Relaxed surfaces of LiNb5O8 (P21/c)

Miller indices refer to the conventional cell with roughly a = 8.2 Å, b = 9.8 Å, c = 10.3 Å, beta = 109.8°. A slab's termination, or an adsorbate's site, needn't be the most stable one. Unless it was free, the lattice is the bulk crystal's, which may come from another functional.

A (011) slab (8 Li, 40 Nb and 64 O atoms), relaxed in r2SCAN:
112
Lattice="8.1329 0 0 3.3775 13.5831 0 0 0 28.1733" pbc="T T F"
O 1.186 0.011 7.548
O 9.645 6.315 7.684
Li 8.29 4.371 7.782
O 8.408 2.633 8.318
O 7.742 12.862 8.272
Nb 2.956 7.343 8.363
O 10.356 9.172 8.388
O 4.382 5.937 8.59
Nb 7.864 0.751 8.702
Li 3.66 10.543 8.663
Nb 5.988 13.433 8.747
O 10.668 12.276 8.988
O 3.084 1.734 9.076
O 7.273 5.332 9.112
O 4.698 8.519 9.102
Nb 6.037 6.915 9.379
O 5.35 11.721 9.591
O 6.141 1.196 9.737
Nb 9.159 6.234 9.669
O 7.822 7.982 9.699
O 1.943 4.45 9.841
Nb 8.78 12.755 9.908
Nb 1.287 2.436 10.031
Nb 9.579 9.205 10.147
O 8.322 10.796 10.307
Nb 3.783 5.259 10.404
O 5.045 3.708 10.503
Nb 4.404 1.645 10.744
O 3.1 10.325 10.741
Nb 3.673 12.448 10.658
Nb 4.351 8.686 11.044
Nb 6.625 4.927 11.14
O 7.916 3.2 11.165
Nb 6.754 11.587 11.357
Nb 7.495 1.277 11.557
O 2.687 2.282 11.615
O 6.087 9.585 11.62
O 8.398 6.081 11.65
Nb 7.056 7.8 11.73
O 10.045 12.855 11.698
Nb 2.05 7.099 12.141
O 9.055 8.761 12.1
O 5.013 12.231 12.186
O 3.267 5.458 12.292
Nb 2.098 0.578 12.383
O 5.542 1.76 12.43
O 3.732 8.044 12.805
Nb 8.275 13.381 12.763
Nb 5.098 6.389 12.881
O 6.116 4.658 13.069
O 7.751 11.411 13.069
O 0.352 1.175 13.298
Li 9.109 10.12 13.426
O 6.664 7.453 13.645
Li 5.446 3.024 13.783
O 3.31 0.431 14.019
O 9.578 6.868 14.154
Li 7.442 4.276 14.39
O 9.602 13.43 14.528
Li 7.156 10.763 14.747
O 4.404 6.124 14.875
O 6.773 2.641 15.104
O 8.515 9.472 15.104
Nb 7.79 0.911 15.293
Nb 7.991 7.501 15.41
O 4.401 12.839 15.369
O 7.347 5.54 15.744
Nb 2.657 6.721 15.79
O 1.489 1.842 15.881
Nb 2.706 0.201 16.033
O 3.12 8.651 15.987
O 7.211 12.122 16.074
Nb 9.21 13.082 16.444
O 4.49 1.218 16.523
O 6.221 8.027 16.475
O 2.069 5.018 16.558
Nb 5.394 6.023 16.617
O 10.179 11.297 16.553
Nb 9.512 9.295 16.816
Nb 6.264 2.372 17.033
O 4.973 4.099 17.009
Nb 3.782 12.197 17.129
Nb 8.484 5.654 17.429
O 5.032 10.558 17.432
Nb 4.46 8.435 17.515
O 7.844 3.591 17.67
Nb 0.973 2.04 17.769
O 7.944 10.086 17.866
Nb 6.686 11.677 18.026
Nb 3.469 4.863 18.143
O 2.812 2.849 18.333
Nb 7.486 8.128 18.265
O 6.747 6.104 18.436
Nb 3.729 1.065 18.504
O 8.444 12.901 18.475
O 2.783 9.162 18.583
Nb 6.851 0.385 18.794
O 5.615 1.968 19.061
O 1.672 5.565 19.097
O 3.435 12.363 19.072
O 5.597 8.607 19.185
Nb 2.145 7.45 19.426
Nb 5.025 6.548 19.471
Li 4.473 10.339 19.51
O 0.374 1.362 19.584
O 5.91 11.711 19.785
Nb 5.176 13.539 19.811
O 4.481 4.667 19.855
O 8.524 8.021 19.902
Li 4.598 2.928 20.391
O 3.243 0.985 20.489
O 3.57 7.288 20.626

A (10-2) slab (12 Li, 60 Nb and 96 O atoms), relaxed in r2SCAN:
168
Lattice="9.7237 0 0 0 16.0019 0 0 0 28.9025" pbc="T T F"
O 9.185 0.472 6.912
O 5.401 8.473 6.912
O 9.515 3.657 7.368
O 5.07 11.658 7.368
Li 3.696 0.252 7.889
Li 1.166 8.253 7.889
Nb 0.424 1.868 8.019
Nb 4.438 9.869 8.019
O 0.146 6.788 8.077
O 4.716 14.789 8.077
O 1.903 0.55 8.199
Nb 6.089 7.292 8.199
O 2.959 8.551 8.199
Nb 8.496 15.293 8.199
O 7.285 5.66 8.269
O 7.3 13.661 8.269
Nb 0.984 5.06 8.607
Nb 3.878 13.061 8.607
O 1.912 3.151 8.728
O 2.95 11.152 8.728
Nb 8.183 3.945 8.835
Nb 6.402 11.946 8.835
O 4.762 6.413 9.031
O 0.1 14.414 9.031
O 7.252 0.094 9.448
O 7.333 8.095 9.448
O 2.29 6.305 9.684
O 2.571 14.306 9.684
Nb 8.689 6.44 9.754
Nb 5.896 14.441 9.754
Nb 3.408 7.887 9.97
Nb 1.454 15.888 9.97
Nb 8.557 1.311 10.446
O 7.41 3.025 10.381
Nb 6.029 9.312 10.446
O 7.176 11.025 10.381
Nb 1.298 3.055 10.631
Nb 3.564 11.056 10.631
O 2.486 1.201 10.903
O 2.376 9.202 10.903
O 0.064 7.544 11.102
O 4.798 15.545 11.102
O 4.874 7.847 11.243
O 9.712 15.848 11.243
Nb 1.208 5.714 11.313
Li 5.501 5.912 11.262
O 7.361 5.98 11.331
Nb 3.654 13.715 11.313
Li 9.085 13.913 11.262
O 7.224 13.981 11.331
Nb 8.567 4.33 11.63
Nb 6.019 12.331 11.63
O 9.525 2.475 11.805
O 2.429 4.183 11.826
O 5.061 10.476 11.805
O 2.433 12.184 11.826
O 7.259 0.905 12.129
O 7.326 8.906 12.129
O 4.795 2.548 12.225
O 0.067 10.549 12.225
Nb 3.819 0.744 12.551
Nb 1.043 8.745 12.551
O 2.286 7.095 12.674
O 2.575 15.096 12.674
Nb 8.393 7.301 12.778
Nb 6.193 15.302 12.778
O 4.786 5.429 12.966
O 9.66 5.522 13.003
Li 4.141 7.234 13.024
O 0.076 13.43 12.966
O 4.926 13.523 13.003
Li 0.721 15.235 13.024
O 7.306 3.942 13.299
O 7.279 11.943 13.299
Nb 6.299 2.147 13.438
Nb 8.287 10.148 13.438
Nb 3.687 3.791 13.499
Nb 1.175 11.792 13.499
O 2.645 1.949 13.697
O 2.217 9.95 13.697
O 7.239 6.737 14.317
O 7.347 14.738 14.317
Nb 1.119 6.675 14.387
Nb 3.743 14.676 14.387
Nb 5.98 4.975 14.515
Nb 8.605 12.976 14.515
O 2.377 4.914 14.585
O 2.485 12.914 14.585
O 7.079 1.701 15.205
O 7.507 9.702 15.205
Nb 8.549 7.86 15.404
Nb 6.036 15.861 15.404
Nb 3.425 1.502 15.464
Nb 1.437 9.503 15.464
O 2.444 7.708 15.603
O 2.417 15.709 15.603
Li 9.002 4.416 15.878
O 4.798 6.129 15.9
O 9.648 6.222 15.937
Li 5.583 12.417 15.878
O 0.064 14.13 15.9
O 4.938 14.223 15.937
Nb 3.531 4.35 16.124
Nb 1.331 12.351 16.124
O 7.148 4.555 16.229
O 7.437 12.556 16.229
Nb 5.905 2.906 16.352
Nb 8.681 10.907 16.352
O 4.929 1.102 16.677
O 9.657 9.103 16.677
O 2.465 2.744 16.773
O 2.397 10.745 16.773
O 0.199 1.174 17.097
O 7.29 7.468 17.076
O 4.663 9.175 17.097
O 7.295 15.469 17.076
Nb 3.705 7.32 17.272
Nb 1.157 15.321 17.272
Li 0.639 5.739 17.64
O 2.5 5.671 17.572
Nb 6.07 5.936 17.589
O 2.362 13.672 17.572
Li 4.223 13.74 17.64
Nb 8.516 13.937 17.589
O 0.012 3.803 17.659
O 4.85 11.804 17.659
O 4.926 4.106 17.801
O 9.659 12.107 17.801
O 7.238 2.449 17.999
O 7.347 10.45 17.999
Nb 8.426 0.595 18.272
Nb 6.159 8.596 18.272
O 2.314 0.625 18.522
Nb 1.167 2.339 18.457
O 2.548 8.626 18.522
Nb 3.695 10.34 18.457
Nb 8.27 3.764 18.933
Nb 6.316 11.765 18.933
Nb 3.828 5.211 19.149
Nb 1.034 13.212 19.149
O 7.152 5.345 19.218
O 7.433 13.346 19.218
O 2.471 3.556 19.454
O 2.391 11.557 19.454
O 9.624 5.237 19.872
O 4.962 13.238 19.872
Nb 3.322 7.706 20.068
Nb 1.54 15.707 20.068
O 7.812 0.499 20.174
O 6.774 8.5 20.174
Nb 5.846 6.59 20.295
Nb 8.74 14.591 20.295
O 2.423 5.99 20.634
O 2.439 13.991 20.634
O 7.82 3.099 20.703
Nb 1.227 4.359 20.703
O 6.765 11.1 20.703
Nb 3.634 12.36 20.703
O 5.008 4.863 20.825
O 9.578 12.864 20.825
Nb 9.3 1.781 20.884
Nb 5.285 9.782 20.884
Li 6.028 3.398 21.014
Li 8.558 11.399 21.014
O 4.654 7.994 21.535
O 0.208 15.995 21.535
O 0.539 3.178 21.991
O 4.323 11.179 21.991
